Relaxed point defects in SiSe2 (Pna21)

Each is one defect in a periodic cell, named by the atoms that it adds and removes. Nearby atoms may have rearranged, and its site needn't be the most stable one. Unless it was free, the lattice is the bulk crystal's, which may come from another functional.

Al in place of one Si atom (AlSe32Si15, charge +1), relaxed in r2SCAN:
48
Lattice="-6.2148 -8.2558 6.1394 6.2148 -8.2558 6.1394 -6.2148 8.2558 6.1394" pbc="T T T"
Se -0.806 -0.248 3.201
Si -3.513 -3.044 5.381
Si -0.466 -0.912 5.528
Se -5.857 -7.275 5.831
Se 0.433 -2.969 5.876
Se 0.19 -7.234 6.137
Se -2.841 -5.085 6.149
Se -5.707 -2.982 6.063
Se -5.933 0.99 6.143
Se -5.699 5.258 6.074
Se 3.426 -5.161 6.169
Se -2.628 -1.105 6.241
Se -2.826 3.073 6.192
Al -5.322 -7.299 8.06
Si 0.234 -7.208 8.427
Si -2.635 -5.097 8.449
Si -5.762 1.037 8.444
Si 3.371 -5.333 8.454
Si -2.648 3.054 8.482
Se -0.447 -5.151 9.115
Se -0.185 -1.044 9.1
Se -6.632 3.025 9.147
Se -3.343 -11.42 9.241
Se 2.978 -11.264 9.231
Se -0.425 -9.24 9.221
Se 2.359 -7.199 9.207
Se -3.362 -7.101 9.225
Se -3.629 -3.198 9.205
Se -6.538 -0.965 9.209
Se -3.595 1.114 9.212
Se -9.326 -3.231 9.258
Se -6.956 -6.014 9.426
Si -0.385 -1.067 11.386
Si -3.516 -11.366 11.533
Si -0.458 -9.278 11.525
Si -9.721 -3.162 11.544
Si -3.546 -3.07 11.505
Si -6.646 -1.03 11.508
Se -8.824 -1.191 12.227
Se -2.549 -1.119 12.163
Se -2.616 -9.432 12.319
Se -5.688 -7.268 12.347
Se -2.756 -5.059 12.279
Se -5.698 -2.948 12.295
Si -5.684 -7.216 14.647
Si -2.595 -5.073 14.576
Se -6.679 -5.266 15.31
Se -3.502 -7.007 15.363

Al in place of one Si atom (AlSe80Si39, charge -1), relaxed in r2SCAN:
120
Lattice="6.2148 8.2558 -12.2788 6.2148 -8.2558 -12.2788 -12.4295 8.2558 -6.1394" pbc="T T T"
Se 2.796 5.112 -27.613
Se -0.28 7.16 -27.576
Si 2.67 5.142 -25.309
Si -0.431 7.156 -25.345
Se -2.602 7.06 -24.557
Se 0.259 9.198 -24.55
Se -2.808 11.404 -24.557
Se 3.436 3.131 -24.549
Se 0.524 5.242 -24.517
Si 3.55 3.087 -22.25
Si 0.427 9.276 -22.267
Si -2.667 11.365 -22.261
Si 6.687 1.036 -22.244
Si -2.686 3.082 -22.247
Se 2.614 1.143 -21.509
Se 8.858 1.171 -21.527
Se -0.509 2.96 -21.511
Se 5.721 2.971 -21.51
Se -3.402 5.104 -21.473
Se 2.822 5.108 -21.479
Se -0.286 7.258 -21.474
Se -3.587 9.41 -21.523
Se -3.377 13.383 -21.479
Si 8.886 -3.118 -19.174
Si 5.792 -1.035 -19.187
Si -3.522 5.134 -19.169
Si 2.684 5.151 -19.181
Si -0.428 7.219 -19.179
Si -3.542 13.419 -19.178
Se 3.613 -1.149 -18.455
Se -5.9 0.978 -18.486
Se 3.604 7.105 -18.454
Se -5.72 13.536 -18.482
Se 6.705 -2.987 -18.446
Se 0.31 0.98 -18.408
Se 6.525 0.98 -18.412
Se -2.807 3.129 -18.382
Se 3.42 3.136 -18.411
Se -5.702 5.273 -18.443
Se 0.507 5.27 -18.447
Se 6.726 5.297 -18.434
Se -2.604 7.1 -18.447
Se -5.913 9.244 -18.407
Se 0.298 9.239 -18.407
Se -2.802 11.4 -18.409
Al -5.773 1.025 -16.095
Si 0.456 1.038 -16.105
Si 6.667 1.023 -16.114
Si -2.632 3.056 -16.068
Si 3.557 3.093 -16.11
Si -5.785 9.28 -16.106
Si 0.441 9.285 -16.108
Si -2.68 11.358 -16.109
Se 5.724 -5.282 -15.405
Se 2.642 1.135 -15.389
Se -0.42 3.012 -15.404
Se 5.735 2.973 -15.385
Se 5.893 7.246 -15.383
Se -3.606 9.403 -15.378
Se 2.619 9.409 -15.379
Se -6.723 11.228 -15.377
Se -0.501 11.231 -15.378
Se 2.823 -3.131 -15.347
Se -0.26 -0.991 -15.343
Se 5.952 -0.997 -15.338
Se -3.5 1.142 -15.339
Se -6.722 3.075 -15.346
Se -3.347 5.11 -15.333
Se 2.839 5.112 -15.337
Se -6.498 7.255 -15.338
Se -0.283 7.269 -15.333
Si 5.804 7.262 -13.075
Si 2.696 -3.106 -13.044
Si -0.433 -1.032 -13.05
Si 5.797 -1.036 -13.037
Si -3.519 5.153 -13.046
Si 2.692 5.152 -13.036
Si -6.633 7.224 -13.038
Si -0.417 7.228 -13.031
Se 3.421 -5.105 -12.255
Se 0.516 -2.972 -12.318
Se -2.605 -1.16 -12.31
Se 3.617 -1.146 -12.317
Se 0.284 0.989 -12.272
Se -2.825 3.123 -12.267
Se 3.394 3.119 -12.271
Se -5.691 5.286 -12.297
Se 0.508 5.27 -12.316
Se -8.809 7.109 -12.308
Se -2.59 7.1 -12.292
Se 3.627 7.091 -12.314
Se -5.915 9.248 -12.267
Se 0.32 9.244 -12.268
Se -9.05 11.365 -12.267
Si 0.431 1.025 -9.975
Si -2.679 3.09 -9.974
Si 3.53 3.086 -9.972
Si -5.776 9.278 -9.968
Si 3.592 -5.108 -9.94
Se 2.712 -3.128 -9.211
Se -0.319 -0.984 -9.205
Se -3.614 1.147 -9.233
Se 2.611 1.127 -9.245
Se -6.709 2.973 -9.243
Se -0.501 2.973 -9.241
Se -3.387 5.117 -9.202
Se 2.77 5.085 -9.198
Se -6.497 7.258 -9.197
Se -0.273 7.272 -9.204
Se -9.821 9.383 -9.249
Si 2.679 -3.088 -6.919
Si -0.432 -1.025 -6.904
Si -3.53 5.154 -6.905
Si -6.645 7.223 -6.896
Se -5.707 5.271 -6.176
Se -8.819 7.112 -6.166
Se 0.292 0.995 -6.141
Se -2.817 3.131 -6.134
Si 0.428 1.007 -3.838
Si -2.668 3.104 -3.835
